Relaxed structures from a DFT study of these cases:
- B in place of one Ru atom in the top plane of the stepped Ru(10-15) surface
- B in place of one Ru atom 0.8 Å below the stepped Ru(10-15) surface
- B in place of one Ru atom 2.3 Å below the stepped Ru(10-15) surface
- B in place of one Ru atom 3.9 Å below the stepped Ru(10-15) surface

They can include metastable forms, forms that only their symmetry keeps from distorting, and reference structures, such as a clean host or a free molecule. Many lattices were held, and may come from another functional. Learned potentials proposed many of the starting structures, and made any amorphous part.

A slab (1 B and 77 Ru atoms), relaxed in rev-vdW-DF2 with the first 21 atoms held:
78
Lattice="12.5576 0 0 -0.8766 8.0795 0 0 0 23.3" pbc="T T F"
Ru 1.042 0.113 5.5
Ru 0.75 2.806 5.5
Ru 0.458 5.499 5.5
Ru 6.737 2.093 5.634
Ru 6.444 4.787 5.634
Ru 6.152 7.48 5.634
Ru 11.262 1.222 6.303
Ru 10.97 3.915 6.303
Ru 10.678 6.608 6.303
Ru 4.691 0.509 6.437
Ru 4.399 3.202 6.437
Ru 4.107 5.895 6.437
Ru 8.925 2.331 7.106
Ru 8.632 5.024 7.106
Ru 8.34 7.717 7.106
Ru 2.354 1.618 7.24
Ru 2.061 4.311 7.24
Ru 1.769 7.004 7.24
Ru 6.879 0.746 7.909
Ru 6.587 3.439 7.909
Ru 6.295 6.133 7.909
Ru 0.002 2.723 7.95
Ru -0.29 5.418 7.95
Ru 0.292 0.03 7.953
Ru 4.531 1.852 8.66
Ru 4.237 4.546 8.66
Ru 3.946 7.243 8.66
Ru 10.532 1.144 8.797
Ru 10.238 3.836 8.797
Ru 9.946 6.53 8.797
Ru 2.494 0.27 9.497
Ru 2.204 2.964 9.498
Ru 1.911 5.657 9.498
Ru 8.195 2.256 9.611
Ru 7.898 4.945 9.619
Ru 7.611 7.637 9.612
Ru 0.143 1.378 10.26
Ru -0.143 4.071 10.256
Ru -0.438 6.763 10.258
Ru 6.138 0.665 10.429
Ru 5.851 3.341 10.404
Ru 5.555 6.07 10.403
Ru 10.371 2.486 11.102
Ru 10.077 5.182 11.099
Ru 9.788 7.878 11.098
Ru 3.794 1.775 11.246
Ru 3.497 4.465 11.242
Ru 3.209 7.158 11.246
Ru 8.34 0.906 11.902
Ru 8.047 3.596 11.913
Ru 7.754 6.294 11.911
Ru 1.758 0.19 12.034
Ru 1.459 2.887 12.024
Ru 1.164 5.572 12.022
Ru 5.718 4.708 12.611
Ru 6.007 2.008 12.679
Ru 5.423 7.403 12.677
Ru 11.979 1.302 12.821
Ru 11.692 3.998 12.816
Ru 11.392 6.689 12.819
Ru 3.92 0.427 13.548
Ru 3.659 3.147 13.569
Ru 3.366 5.794 13.561
Ru 9.59 2.415 13.676
Ru 9.32 5.101 13.659
Ru 9.015 7.782 13.667
Ru 1.56 1.532 14.243
Ru 1.269 4.224 14.238
Ru 0.972 6.917 14.244
Ru 7.565 0.818 14.359
Ru 7.254 3.525 14.356
Ru 6.962 6.185 14.357
B 5.041 4.675 14.572
Ru 11.86 2.657 14.962
Ru 11.573 5.341 14.965
Ru 11.286 8.043 14.962
Ru 5.324 1.908 15.107
Ru 4.733 7.346 15.102

A slab (1 B and 77 Ru atoms), relaxed in rev-vdW-DF2 with the first 21 atoms held:
78
Lattice="12.5576 0 0 -0.8766 8.0795 0 0 0 23.3" pbc="T T F"
Ru 1.042 0.113 5.5
Ru 0.75 2.806 5.5
Ru 0.458 5.499 5.5
Ru 6.737 2.093 5.634
Ru 6.444 4.787 5.634
Ru 6.152 7.48 5.634
Ru 11.262 1.222 6.303
Ru 10.97 3.915 6.303
Ru 10.678 6.608 6.303
Ru 4.691 0.509 6.437
Ru 4.399 3.202 6.437
Ru 4.107 5.895 6.437
Ru 8.925 2.331 7.106
Ru 8.632 5.024 7.106
Ru 8.34 7.717 7.106
Ru 2.354 1.618 7.24
Ru 2.061 4.311 7.24
Ru 1.769 7.004 7.24
Ru 6.879 0.746 7.909
Ru 6.587 3.439 7.909
Ru 6.295 6.133 7.909
Ru 0.291 0.032 7.953
Ru -0.001 2.723 7.955
Ru -0.291 5.415 7.954
Ru 4.527 1.853 8.656
Ru 4.239 4.547 8.658
Ru 3.947 7.24 8.658
Ru 10.532 1.142 8.796
Ru 10.239 3.84 8.796
Ru 9.944 6.53 8.8
Ru 2.493 0.273 9.492
Ru 2.201 2.961 9.495
Ru 1.914 5.657 9.498
Ru 8.195 2.253 9.61
Ru 7.895 4.951 9.613
Ru 7.605 7.632 9.613
Ru 0.144 1.376 10.27
Ru -0.149 4.071 10.271
Ru -0.435 6.765 10.259
Ru 6.139 0.68 10.401
Ru 5.851 3.348 10.399
Ru 5.557 6.052 10.417
Ru 10.373 2.491 11.088
Ru 10.074 5.189 11.103
Ru 9.782 7.867 11.101
Ru 3.494 4.462 11.228
Ru 3.201 7.164 11.229
Ru 3.795 1.773 11.251
Ru 8.345 0.907 11.877
Ru 8.053 3.599 11.878
Ru 1.762 0.19 12.02
Ru 1.472 2.883 12.023
Ru 1.175 5.579 12.02
Ru 7.715 6.288 11.961
Ru 5.703 4.689 12.638
Ru 5.408 7.416 12.638
Ru 6.01 2.016 12.692
Ru 11.963 1.286 12.839
Ru 11.67 4.011 12.842
Ru 11.411 6.691 12.83
Ru 3.366 5.815 13.521
Ru 3.95 0.419 13.571
Ru 9.647 2.41 13.647
Ru 3.655 3.132 13.569
Ru 9.344 5.092 13.63
Ru 9.053 7.809 13.628
B 6.614 6.159 14.041
Ru 1.568 1.537 14.227
Ru 1.281 4.225 14.228
Ru 1.011 6.917 14.232
Ru 7.586 0.876 14.327
Ru 7.303 3.47 14.329
Ru 11.891 2.658 14.981
Ru 11.615 5.361 14.985
Ru 11.327 8.036 14.981
Ru 5.339 1.939 15.124
Ru 5.192 4.717 15.069
Ru 4.917 7.281 15.069

A slab (1 B and 77 Ru atoms), relaxed in rev-vdW-DF2 with the first 21 atoms held:
78
Lattice="12.5576 0 0 -0.8766 8.0795 0 0 0 23.3" pbc="T T F"
Ru 1.042 0.113 5.5
Ru 0.75 2.806 5.5
Ru 0.458 5.499 5.5
Ru 6.737 2.093 5.634
Ru 6.444 4.787 5.634
Ru 6.152 7.48 5.634
Ru 11.262 1.222 6.303
Ru 10.97 3.915 6.303
Ru 10.678 6.608 6.303
Ru 4.691 0.509 6.437
Ru 4.399 3.202 6.437
Ru 4.107 5.895 6.437
Ru 8.925 2.331 7.106
Ru 8.632 5.024 7.106
Ru 8.34 7.717 7.106
Ru 2.354 1.618 7.24
Ru 2.061 4.311 7.24
Ru 1.769 7.004 7.24
Ru 6.879 0.746 7.909
Ru 6.587 3.439 7.909
Ru 6.295 6.133 7.909
Ru 0.283 0.032 7.948
Ru -0.007 2.719 7.948
Ru -0.293 5.416 7.946
Ru 4.537 1.853 8.655
Ru 4.241 4.548 8.66
Ru 3.949 7.24 8.662
Ru 10.533 1.142 8.83
Ru 10.232 3.824 8.792
Ru 9.938 6.54 8.791
Ru 2.492 0.272 9.484
Ru 2.201 2.962 9.485
Ru 1.908 5.656 9.483
Ru 8.201 2.251 9.619
Ru 7.887 4.942 9.604
Ru 7.617 7.641 9.617
Ru 0.143 1.376 10.243
Ru -0.146 4.062 10.231
Ru -0.439 6.77 10.23
Ru 6.139 0.666 10.428
Ru 5.842 3.355 10.423
Ru 5.545 6.05 10.422
Ru 10.052 5.179 11.064
Ru 3.792 1.772 11.229
Ru 10.408 2.451 11.152
Ru 3.485 4.453 11.23
Ru 3.188 7.168 11.23
Ru 9.816 7.917 11.152
Ru 8.323 0.903 11.895
Ru 8.042 3.599 11.899
Ru 7.746 6.286 11.897
Ru 1.732 0.183 12.006
Ru 1.44 2.879 12.006
Ru 1.163 5.573 11.999
Ru 5.993 2.01 12.691
Ru 5.703 4.707 12.683
Ru 5.408 7.394 12.686
Ru 11.687 4.052 12.76
Ru 11.41 6.627 12.761
B 11.307 1.227 13.002
Ru 3.917 0.424 13.532
Ru 3.625 3.115 13.533
Ru 3.328 5.807 13.528
Ru 9.338 5.101 13.62
Ru 9.558 2.418 13.688
Ru 8.98 7.767 13.687
Ru 1.62 1.536 14.161
Ru 1.261 4.238 14.202
Ru 0.971 6.899 14.204
Ru 7.541 0.814 14.363
Ru 7.24 3.508 14.363
Ru 6.95 6.201 14.362
Ru 12.141 0.063 14.721
Ru 11.869 2.542 14.722
Ru 11.569 5.341 14.957
Ru 5.304 1.936 15.115
Ru 5.016 4.629 15.106
Ru 4.716 7.319 15.107

A slab (1 B and 77 Ru atoms), relaxed in rev-vdW-DF2 with the first 21 atoms held:
78
Lattice="12.5576 0 0 -0.8766 8.0795 0 0 0 23.3" pbc="T T F"
Ru 1.042 0.113 5.5
Ru 0.75 2.806 5.5
Ru 0.458 5.499 5.5
Ru 6.737 2.093 5.634
Ru 6.444 4.787 5.634
Ru 6.152 7.48 5.634
Ru 11.262 1.222 6.303
Ru 10.97 3.915 6.303
Ru 10.678 6.608 6.303
Ru 4.691 0.509 6.437
Ru 4.399 3.202 6.437
Ru 4.107 5.895 6.437
Ru 8.925 2.331 7.106
Ru 8.632 5.024 7.106
Ru 8.34 7.717 7.106
Ru 2.354 1.618 7.24
Ru 2.061 4.311 7.24
Ru 1.769 7.004 7.24
Ru 6.879 0.746 7.909
Ru 6.587 3.439 7.909
Ru 6.295 6.133 7.909
Ru -0.292 5.417 7.943
Ru 0.285 0.04 7.955
Ru -0.004 2.713 7.955
Ru 4.536 1.854 8.659
Ru 4.24 4.545 8.658
Ru 3.948 7.242 8.66
Ru 10.539 1.143 8.823
Ru 10.237 3.825 8.79
Ru 9.944 6.54 8.79
Ru 2.494 0.272 9.492
Ru 2.202 2.962 9.494
Ru 1.911 5.657 9.485
Ru 8.206 2.253 9.617
Ru 7.892 4.942 9.602
Ru 7.623 7.641 9.616
Ru -0.141 4.069 10.224
Ru -0.433 6.765 10.224
Ru 0.123 1.374 10.305
Ru 6.144 0.666 10.427
Ru 5.845 3.358 10.422
Ru 5.546 6.05 10.42
Ru 10.388 2.464 11.108
Ru 10.052 5.179 11.064
Ru 9.798 7.901 11.108
Ru 3.797 1.772 11.228
Ru 3.502 4.461 11.228
Ru 3.207 7.165 11.228
Ru 8.344 0.906 11.888
Ru 8.045 3.598 11.887
Ru 7.75 6.287 11.886
Ru 1.742 0.175 12.019
Ru 1.448 2.893 12.021
Ru 1.169 5.574 12.002
Ru 6.004 2.013 12.691
Ru 11.695 4.047 12.75
Ru 5.723 4.711 12.692
Ru 11.414 6.636 12.75
Ru 5.424 7.395 12.685
B -0.115 1.351 12.955
Ru 3.925 0.42 13.528
Ru 3.633 3.121 13.53
Ru 3.34 5.807 13.531
Ru 9.35 5.102 13.614
Ru 9.599 2.414 13.669
Ru 9.023 7.782 13.665
Ru 1.645 1.541 14.216
Ru 1.262 4.244 14.217
Ru 0.976 6.892 14.216
Ru 7.559 0.818 14.353
Ru 7.286 3.502 14.352
Ru 6.996 6.222 14.351
Ru 12.084 0.041 14.731
Ru 11.801 2.543 14.729
Ru 11.561 5.344 14.941
Ru 5.321 1.937 15.109
Ru 5.033 4.631 15.103
Ru 4.737 7.321 15.101

A slab (1 B and 77 Ru atoms), relaxed in rev-vdW-DF2 with the first 21 atoms held:
78
Lattice="12.5576 0 0 -0.8766 8.0795 0 0 0 23.3" pbc="T T F"
Ru 1.042 0.113 5.5
Ru 0.75 2.806 5.5
Ru 0.458 5.499 5.5
Ru 6.737 2.093 5.634
Ru 6.444 4.787 5.634
Ru 6.152 7.48 5.634
Ru 11.262 1.222 6.303
Ru 10.97 3.915 6.303
Ru 10.678 6.608 6.303
Ru 4.691 0.509 6.437
Ru 4.399 3.202 6.437
Ru 4.107 5.895 6.437
Ru 8.925 2.331 7.106
Ru 8.632 5.024 7.106
Ru 8.34 7.717 7.106
Ru 2.354 1.618 7.24
Ru 2.061 4.311 7.24
Ru 1.769 7.004 7.24
Ru 6.879 0.746 7.909
Ru 6.587 3.439 7.909
Ru 6.295 6.133 7.909
Ru 0.291 0.032 7.945
Ru 0.005 2.73 7.945
Ru -0.288 5.413 7.946
Ru 4.538 1.849 8.636
Ru 4.215 4.551 8.692
Ru 3.947 7.241 8.651
Ru 10.522 1.149 8.793
Ru 10.238 3.839 8.798
Ru 9.945 6.531 8.793
Ru 2.481 0.264 9.48
Ru 2.244 3.008 9.527
Ru 1.924 5.638 9.494
Ru 8.195 2.249 9.611
Ru 7.899 4.945 9.61
Ru 7.594 7.622 9.623
Ru 0.141 1.381 10.244
Ru -0.144 4.08 10.248
Ru -0.44 6.774 10.236
Ru 6.145 0.667 10.417
Ru 5.835 3.36 10.416
Ru 5.554 6.074 10.415
Ru 10.367 2.495 11.089
B 3.8 3.928 11.07
Ru 10.074 5.186 11.088
Ru 9.788 7.881 11.095
Ru 3.815 1.698 11.198
Ru 3.21 7.156 11.218
Ru 8.343 0.909 11.906
Ru 8.045 3.609 11.886
Ru 7.758 6.299 11.895
Ru 1.747 0.193 12.001
Ru 1.444 2.901 12.002
Ru 1.163 5.587 12.007
Ru 6.008 2.02 12.681
Ru 5.647 4.735 12.656
Ru 5.417 7.415 12.685
Ru 12.003 1.329 12.801
Ru 11.687 4.002 12.821
Ru 11.426 6.68 12.801
Ru 3.639 3.214 13.341
Ru 3.906 0.45 13.52
Ru 3.34 5.846 13.523
Ru 9.627 2.419 13.638
Ru 9.334 5.115 13.64
Ru 9.045 7.807 13.65
Ru 1.576 1.556 14.213
Ru 1.277 4.231 14.216
Ru 0.991 6.916 14.225
Ru 7.252 3.543 14.328
Ru 6.965 6.207 14.339
Ru 7.533 0.842 14.363
Ru 11.288 8.054 14.941
Ru 11.901 2.666 14.967
Ru 11.589 5.358 14.966
Ru 5.271 1.972 15.063
Ru 5.003 4.649 15.065
Ru 4.702 7.334 15.095

A slab (1 B and 77 Ru atoms), relaxed in rev-vdW-DF2 with the first 21 atoms held:
78
Lattice="12.5576 0 0 -0.8766 8.0795 0 0 0 23.3" pbc="T T F"
Ru 1.042 0.113 5.5
Ru 0.75 2.806 5.5
Ru 0.458 5.499 5.5
Ru 6.737 2.093 5.634
Ru 6.444 4.787 5.634
Ru 6.152 7.48 5.634
Ru 11.262 1.222 6.303
Ru 10.97 3.915 6.303
Ru 10.678 6.608 6.303
Ru 4.691 0.509 6.437
Ru 4.399 3.202 6.437
Ru 4.107 5.895 6.437
Ru 8.925 2.331 7.106
Ru 8.632 5.024 7.106
Ru 8.34 7.717 7.106
Ru 2.354 1.618 7.24
Ru 2.061 4.311 7.24
Ru 1.769 7.004 7.24
Ru 6.879 0.746 7.909
Ru 6.587 3.439 7.909
Ru 6.295 6.133 7.909
Ru 0.291 0.028 7.946
Ru 0.003 2.73 7.946
Ru -0.286 5.411 7.946
Ru 4.532 1.854 8.65
Ru 3.951 7.247 8.637
Ru 4.216 4.539 8.692
Ru 10.523 1.139 8.794
Ru 10.241 3.835 8.797
Ru 9.944 6.526 8.793
Ru 2.479 0.276 9.48
Ru 2.214 2.985 9.493
Ru 1.958 5.621 9.528
Ru 8.171 2.266 9.62
Ru 7.898 4.945 9.61
Ru 7.614 7.642 9.612
Ru 0.141 1.366 10.239
Ru -0.142 4.061 10.248
Ru -0.437 6.758 10.243
Ru 6.145 0.665 10.416
Ru 5.852 3.338 10.416
Ru 5.54 6.048 10.414
Ru 10.364 2.484 11.087
B 3.674 5.061 11.075
Ru 10.076 5.174 11.089
Ru 9.792 7.868 11.095
Ru 3.793 1.78 11.217
Ru 3.211 7.24 11.197
Ru 8.343 0.897 11.906
Ru 8.053 3.592 11.898
Ru 7.754 6.282 11.883
Ru 1.747 0.184 12.001
Ru 1.457 2.87 12.006
Ru 1.155 5.553 12.004
Ru 6.003 1.997 12.684
Ru 5.655 4.666 12.655
Ru 5.426 7.394 12.679
Ru 12.006 1.315 12.8
Ru 11.688 3.987 12.821
Ru 11.425 6.665 12.805
Ru 3.367 5.722 13.341
Ru 3.912 0.401 13.518
Ru 3.639 3.087 13.521
Ru 9.629 2.391 13.641
Ru 9.338 5.094 13.639
Ru 9.048 7.78 13.649
Ru 1.577 1.53 14.223
Ru 1.281 4.216 14.216
Ru 0.995 6.894 14.216
Ru 7.256 3.507 14.339
Ru 6.966 6.172 14.326
Ru 7.536 0.791 14.362
Ru 11.288 8.023 14.942
Ru 11.887 2.644 14.966
Ru 11.611 5.336 14.968
Ru 5.289 1.923 15.095
Ru 5.006 4.613 15.063
Ru 4.693 7.281 15.06
